Relaxed point defects in ZnO (Fm-3m)

Each is one defect in a periodic cell, named by the atoms that it adds and removes. Nearby atoms may have rearranged, and its site needn't be the most stable one. Unless it was free, the lattice is the bulk crystal's, which may come from another functional.

One interstitial Al atom (AlO36Zn36, charge +3), relaxed in r2SCAN:
73
Lattice="0 -4.2675 8.5349 8.5349 0 4.2675 -4.2675 8.5349 0" pbc="T T T"
O -2.13 4.302 0.033
O -0.01 0.019 2.025
Zn 2.189 0.002 2.017
Zn -0.014 2.138 2.086
O 2.073 2.118 2.128
Zn 2.072 4.263 2.132
Zn -2.121 4.356 2.076
O -0.033 4.247 2.172
Zn 0.002 6.409 2.165
O -2.168 6.452 2.162
Zn 0.339 -0.302 3.909
O 6.413 -0.024 4.243
O 4.296 2.168 4.216
O 4.291 6.361 4.226
O 2.215 0.038 4.277
Zn 4.301 -0.002 4.257
Zn 6.413 2.043 4.286
O -0.066 2.062 4.3
Zn 2.112 2.131 4.251
O 2.093 4.244 4.304
O -2.113 4.335 4.276
Zn 0.003 4.286 4.273
Zn 4.171 4.26 4.314
Zn -2.043 6.381 4.279
O 0.023 6.425 4.277
Zn 2.124 6.411 4.256
Al -1.058 1.058 5.339
O -0.053 0.054 6.35
O -2.062 2.099 6.331
Zn 4.213 2.12 6.312
O 6.411 2.113 6.333
Zn 4.275 6.352 6.303
Zn -0.003 -2.135 6.378
O 2.109 -2.072 6.376
Zn 4.267 -2.072 6.404
Zn 2.135 0.022 6.397
O 4.309 0.032 6.42
Zn 6.409 -0.003 6.382
O 2.169 2.128 6.364
O 4.297 4.239 6.428
Zn -2.139 4.314 6.385
O -0.02 4.375 6.389
Zn 2.183 4.363 6.407
O 2.173 6.44 6.424
Zn 0.301 2.49 6.74
Zn 6.083 2.455 8.214
O -0.025 -2.109 8.472
Zn 2.093 -2.093 8.493
O 4.264 -2.072 8.549
Zn 6.386 -2.113 8.535
Zn -0.023 0.003 8.535
O 2.072 0.024 8.509
Zn 4.221 0.014 8.528
Zn -2.133 2.148 8.512
O 2.083 4.236 8.499
O -2.119 4.272 8.47
Zn 4.178 4.322 8.547
O 4.233 6.364 8.54
O 6.438 0.062 8.605
O -0.04 2.124 8.615
Zn 2.154 2.12 8.623
O 4.202 2.122 8.551
Zn -0.003 4.382 8.588
O 6.411 -2.217 10.629
O 4.161 0.01 10.645
O 4.287 4.226 10.634
O 4.261 -4.261 10.661
Zn 4.153 -2.188 10.665
O 2.111 2.122 10.689
Zn 4.249 2.126 10.669
Zn 2.125 4.233 10.669
Zn 6.046 -0.34 10.966
Zn 4.272 4.267 12.739
